Relaxed point defects in Pr3Th5As8 (R-3m)

Each is one defect in a periodic cell, named by the atoms that it adds and removes. Nearby atoms may have rearranged, and its site needn't be the most stable one. Unless it was free, the lattice is the bulk crystal's, which may come from another functional.

One interstitial Cl atom (As32ClPr12Th20), relaxed in r2SCAN+rVV10 with the lattice free:
65
Lattice="8.5491 4.9358 -6.9793 0 9.8717 6.9793 8.5491 -4.9358 6.9793" pbc="T T T"
Pr 10.678 6.146 -3.508
Pr 6.418 6.151 -3.506
As 4.276 4.917 -1.735
As 8.562 4.914 -1.719
As 12.825 4.909 -1.737
As 6.416 8.624 -1.735
As 10.68 8.623 -1.738
As 8.547 12.317 -1.738
Th 4.276 -0.001 0.008
Th 6.422 3.664 -0.031
Th 10.693 3.683 -0.017
Th 14.956 3.683 -0.017
Th 8.575 7.392 -0.031
Th 12.825 7.385 -0.003
Th 10.676 11.083 0.008
Th 8.547 14.794 -0.003
As 6.642 6.022 1.62
As 4.276 2.443 1.696
As 8.561 2.466 1.701
As 12.825 2.452 1.69
As 10.682 6.138 1.701
As 8.559 9.861 1.696
Cl 4.276 7.388 2.634
Th 12.825 -2.453 3.483
Pr 6.423 1.21 3.472
Pr 10.683 1.216 3.473
Pr 4.276 4.821 3.496
Th 8.577 4.905 3.483
Pr 12.825 4.926 3.473
Th 17.073 4.905 3.483
Pr 10.7 8.618 3.472
Pr 14.95 8.618 3.472
Pr 6.499 8.672 3.496
Pr 8.552 12.337 3.472
Th 12.825 12.324 3.483
As 6.421 3.687 5.241
As 10.685 3.688 5.245
As 8.554 7.381 5.241
As 2.143 11.096 5.241
As 6.409 11.096 5.241
As 10.698 11.096 5.242
As 14.952 11.096 5.242
As 8.539 -0.022 5.26
As 12.825 7.402 5.26
As 4.276 7.388 5.527
Th 10.679 -1.272 6.948
Th 8.526 2.456 6.948
Th 12.825 2.452 6.905
Th 10.673 6.174 6.948
Th 14.977 6.174 6.948
Th 6.425 6.147 6.987
Th 8.554 9.858 6.976
Th 12.825 9.863 6.963
As 10.459 1.086 8.6
As 12.825 5.185 8.6
As 8.539 -2.47 8.68
As 6.419 1.202 8.68
As 4.276 4.937 8.697
As 8.542 4.925 8.675
As 2.153 8.614 8.697
As 6.399 8.614 8.697
As 10.705 8.625 8.68
As 14.945 8.625 8.68
Pr 10.602 3.736 10.475
Pr 8.548 7.401 10.451
